Relaxed surfaces of GeH3Cs2 (P3m1)

Miller indices refer to the conventional cell with roughly a = 5.2 Å, c = 9.4 Å. A slab's termination, or an adsorbate's site, needn't be the most stable one. Unless it was free, the lattice is the bulk crystal's, which may come from another functional.

A (0001) slab (4 Cs, 2 Ge and 6 H atoms, net moment 1.1 μB), relaxed in r2SCAN with the first 5 atoms held:
12
Lattice="5.3424 0 0 -2.6712 4.6267 0 0 0 31.1549" pbc="T T F"
H 1.154 0.666 11.361
H 4.188 0.666 11.361
H 2.671 3.294 11.361
Cs 0 3.084 13.105
Cs 2.671 1.542 18.05
Cs 2.671 1.542 8.315
Ge 0 0 10.487
Ge 0 0 20.354
H 1.153 0.665 21.237
H 4.19 0.665 21.237
H 2.671 3.296 21.237
Cs 0 3.084 22.894

A (0001) slab (8 Cs, 4 Ge and 12 H atoms, net moment 0.3 μB), relaxed in r2SCAN with the first 14 atoms held:
24
Lattice="5.3424 0 0 0 9.2533 0 0 0 36.1002" pbc="T T F"
Cs 0 3.084 13.105
Cs 2.671 7.711 13.105
Cs 2.671 1.542 18.05
Cs 0 6.169 18.05
Ge 0 0 20.35
Ge 2.671 4.627 20.35
H 1.154 0.666 21.222
H 4.188 0.666 21.222
H 2.671 3.294 21.222
H 1.517 5.293 21.222
H 3.825 5.293 21.222
H 0 7.921 21.222
Cs 0 3.084 22.965
Cs 2.671 7.711 22.965
Cs 0 6.264 8.599
Ge 2.671 4.648 10.499
Ge 0 9.227 10.648
H 2.671 3.293 11.306
H 1.52 5.298 11.397
H 3.822 5.298 11.397
H 1.152 0.658 11.504
H 4.191 0.658 11.504
H 0 7.93 11.609
Cs 2.671 1.553 27.455

A (01-13) slab (8 Cs, 4 Ge and 12 H atoms, net moment 1.2 μB), relaxed in r2SCAN with the first 8 atoms held:
24
Lattice="5.3424 0 0 -2.6712 17.0257 0 0 0 26.6387" pbc="T T F"
Ge 2.671 3.795 12.108
H 2.671 5.387 12.169
Cs 0 1.206 13.09
Cs 2.671 10.339 13.549
H -1.154 7.529 13.691
H 1.154 7.529 13.691
Ge 0 7.567 14.788
H 0 9.158 14.849
Cs 2.671 2.593 8.359
H -1.515 16.943 8.354
H 1.515 16.943 8.354
Ge 2.671 16.9 9.442
H 0 1.462 9.631
Cs 0 14.362 10.423
Cs 0 6.583 10.888
H 1.519 3.773 11.001
H 3.823 3.773 11.001
Cs 2.671 5.072 15.73
Cs 0 14.265 16.048
H -1.525 11.504 16.369
H 1.525 11.504 16.369
H 2.671 13.273 17.292
Ge 2.671 11.684 17.474
Cs 0 9.139 18.193

A (10-13) slab (8 Cs, 4 Ge and 12 H atoms, net moment 2.4 μB), relaxed in r2SCAN with the first 11 atoms held:
24
Lattice="5.3424 0 0 2.6712 17.0257 0 0 0 30.2113" pbc="T T F"
Cs 2.671 11.37 13.549
Ge 2.671 15.216 13.637
Cs 5.342 2.219 13.983
H 3.825 16.264 13.962
H 6.86 16.264 13.962
H 2.671 14.635 15.12
Cs 5.342 7.598 16.228
Ge 5.342 11.444 16.317
H 4.188 12.492 16.642
H 6.496 12.492 16.642
Cs 5.342 15.473 16.662
Cs 5.342 1.957 8.546
Cs 5.342 14.966 10.906
Ge 2.671 1.698 11.183
H 1.514 2.788 11.216
H 3.828 2.788 11.216
H 2.671 1.534 12.77
H 5.342 10.878 17.812
Ge 2.671 7.586 18.937
H 1.528 8.663 19.259
H 3.814 8.663 19.259
Cs 2.671 11.62 19.26
H 2.671 7.067 20.453
Cs 5.342 7.946 21.822

A (01-12) slab (8 Cs, 4 Ge and 12 H atoms, net moment 0.6 μB), relaxed in r2SCAN with the first 12 atoms held:
24
Lattice="5.3424 0 0 0 13.522 0 0 0 28.0326" pbc="T T F"
H 1.154 6.542 11.564
H 4.188 6.542 11.564
Cs 2.671 9.324 11.981
Ge 0 6.362 12.646
H 0 7.909 13.021
Cs 2.671 3.63 13.095
H 1.517 9.708 14.937
H 3.825 9.708 14.937
Cs 0 12.49 15.355
Ge 2.671 9.528 16.02
H 2.671 11.075 16.395
Cs 0 6.796 16.469
H 1.515 3.403 8.181
H 3.827 3.403 8.181
Cs 0 6.044 8.73
Ge 2.671 3.141 9.238
Cs 0 0.409 9.745
H 2.671 4.657 9.746
H 1.148 12.968 18.35
H 4.194 12.968 18.35
Cs 2.671 2.211 18.656
Ge 0 12.787 19.448
Cs 2.671 10.128 19.699
H 0 0.819 19.805
